Relaxed crystal structures

Lu2VO5 (Cmcm), relaxed in r2SCAN+U:
{"group": "Cmcm", "cell": {"a": 3.524, "b": 6.451, "c": 17.423}, "sites": [["Lu", "8f", 0, 0.1668, 0.0815], ["V", "4c", 0, 0.5767, 0.25], ["O", "4c", 0, 0.1791, 0.25], ["O", "8f", 0, 0.1611, 0.5474], ["O", "8f", 0, 0.4982, 0.6525]]}

Lu2VO5 (Pnma), relaxed in r2SCAN+U:
{"group": "Pnma", "cell": {"a": 10.078, "b": 3.624, "c": 11.046}, "sites": [["Lu", "4c", 0.1251, 0.25, 0.2275], ["Lu", "4c", 0.1373, 0.25, 0.5544], ["V", "4c", 0.1638, 0.25, 0.8838], ["O", "4c", 0.496, 0.25, 0.1071], ["O", "4c", 0.2261, 0.25, 0.0451], ["O", "4c", 0.2506, 0.25, 0.732], ["O", "4c", 0.499, 0.25, 0.6483], ["O", "4c", 0.2693, 0.25, 0.3864]]}

Lu2VO5 (C2/c), relaxed in r2SCAN+U:
{"group": "C2/c", "cell": {"a": 14.915, "b": 6.711, "c": 10.038, "beta": 122.01}, "sites": [["Lu", "8f", 0.5321, 0.7614, 0.4553], ["Lu", "8f", 0.1325, 0.356, 0.8326], ["V", "8f", 0.3132, 0.5973, 0.1887], ["O", "8f", 0.4241, 0.4856, 0.3543], ["O", "8f", 0.3889, 0.8133, 0.1906], ["O", "8f", 0.1923, 0.6627, 0.1687], ["O", "8f", 0.293, 0.4286, 0.0386], ["O", "8f", 0.0216, 0.3939, 0.9052]]}

Lu2VO5 (P212121), relaxed in r2SCAN+U:
{"group": "P2_12_12_1", "cell": {"a": 3.514, "b": 7.272, "c": 15.191}, "sites": [["Lu", "4a", 0.0004, 0.103, 0.2639], ["Lu", "4a", 0.0012, 0.6601, 0.5884], ["V", "4a", 0.0268, 0.6286, 0.9259], ["O", "4a", 0.0002, 0.974, 0.669], ["O", "4a", 0.0012, 0.3561, 0.6504], ["O", "4a", 0.0011, 0.8285, 0.0461], ["O", "4a", 0.001, 0.8348, 0.3214], ["O", "4a", 0.0012, 0.9039, 0.4999]]}

Lu2TiO5 (Pnma), relaxed in r2SCAN+U:
{"group": "Pnma", "cell": {"a": 7.251, "b": 3.578, "c": 15.151}, "sites": [["Lu", "4c", 0.0871, 0.25, 0.0898], ["Lu", "4c", 0.145, 0.25, 0.7345], ["Ti", "4c", 0.1227, 0.25, 0.4266], ["O", "4c", 0.2815, 0.25, 0.3296], ["O", "4c", 0.3472, 0.25, 0.5022], ["O", "4c", 0.392, 0.25, 0.1495], ["O", "4c", 0.4147, 0.25, 0.6791], ["O", "4c", 0.4226, 0.25, 0.9542]]}

Lu2VO5 (I-4), relaxed in r2SCAN+U:
{"group": "I-4", "cell": {"a": 8.032, "c": 14.996}, "sites": [["V", "2a", 0, 0, 0], ["V", "8g", 0.1026, 0.296, 0.1668], ["Lu", "8g", 0.3159, 0.873, 0.1705], ["Lu", "8g", 0.4355, 0.199, 0.9872], ["Lu", "4e", 0, 0, 0.3099], ["O", "8g", 0.9274, 0.1657, 0.0729], ["O", "8g", 0.2479, 0.3125, 0.0801], ["O", "8g", 0.4046, 0.6658, 0.0884], ["O", "4f", 0, 0.5, 0.1195], ["O", "4f", 0, 0.5, 0.9243], ["O", "8g", 0.2481, 0.4109, 0.252], ["O", "8g", 0.1906, 0.0957, 0.2204], ["O", "2d", 0, 0.5, 0.75]]}

Lu2VO5 (P21/m), relaxed in r2SCAN+U:
{"group": "P2_1/m", "cell": {"a": 5.886, "b": 3.629, "c": 11.061, "beta": 121.67}, "sites": [["Lu", "2e", 0.2794, 0.25, 0.8469], ["Lu", "2e", 0.2644, 0.25, 0.5184], ["V", "2e", 0.3086, 0.25, 0.203], ["O", "2e", 1.0074, 0.25, 0.6113], ["O", "2e", 0.9753, 0.25, 0.14], ["O", "2e", 0.4657, 0.25, 0.0866], ["O", "2e", 0.4759, 0.25, 0.4004], ["O", "2e", 0.4408, 0.75, 0.2361]]}

Lu2VO5 (P21/m), relaxed in r2SCAN+U:
{"group": "P2_1/m", "cell": {"a": 5.336, "b": 3.569, "c": 11.315, "beta": 101.03}, "sites": [["Lu", "2e", 0.2028, 0.25, 0.2554], ["Lu", "2e", 0.2752, 0.25, 0.5649], ["V", "2e", 0.3939, 0.25, 0.8934], ["O", "2e", 0.9731, 0.25, 0.3926], ["O", "2e", 1.075, 0.25, 0.8393], ["O", "2e", 0.5291, 0.75, 0.9297], ["O", "2e", 0.5624, 0.25, 0.7654], ["O", "2e", 0.525, 0.75, 0.5863]]}

Lu2TiO5 (Pnma), relaxed in r2SCAN+U:
{"group": "Pnma", "cell": {"a": 10.169, "b": 3.615, "c": 11.141}, "sites": [["Lu", "4c", 0.1209, 0.25, 0.225], ["Lu", "4c", 0.1353, 0.25, 0.5561], ["Ti", "4c", 0.1686, 0.25, 0.8834], ["O", "4c", 0.4951, 0.25, 0.106], ["O", "4c", 0.2251, 0.25, 0.0461], ["O", "4c", 0.2498, 0.25, 0.7298], ["O", "4c", 0.4981, 0.25, 0.652], ["O", "4c", 0.264, 0.25, 0.3859]]}

Lu2TiO5 (I-4), relaxed in r2SCAN+U:
{"group": "I-4", "cell": {"a": 8.071, "c": 15.109}, "sites": [["Ti", "2a", 0, 0, 0], ["Ti", "8g", 0.1069, 0.2968, 0.1667], ["Lu", "8g", 0.3167, 0.8724, 0.1705], ["Lu", "8g", 0.436, 0.2006, 0.9883], ["Lu", "4e", 0, 0, 0.3117], ["O", "8g", 0.9255, 0.1699, 0.072], ["O", "8g", 0.2538, 0.3172, 0.077], ["O", "8g", 0.4021, 0.6663, 0.0907], ["O", "4f", 0, 0.5, 0.121], ["O", "4f", 0, 0.5, 0.9241], ["O", "8g", 0.2502, 0.407, 0.2494], ["O", "8g", 0.1877, 0.0936, 0.218], ["O", "2d", 0, 0.5, 0.75]]}

Lu2VO5 (C2/m), relaxed in r2SCAN+U:
{"group": "C2/m", "cell": {"a": 11.226, "b": 5.769, "c": 7.893, "beta": 130.27}, "sites": [["Lu", "4i", 0.1314, 0, 0.4588], ["Lu", "4i", 0.3277, 0, 0.2432], ["V", "4g", 0, 0.2614, 0], ["O", "4h", 0, 0.2514, 0.5], ["O", "4i", 0.0775, 0, 0.9174], ["O", "4i", 0.4216, 0, 0.0752], ["O", "8j", 0.19, 0.2381, 0.2877]]}
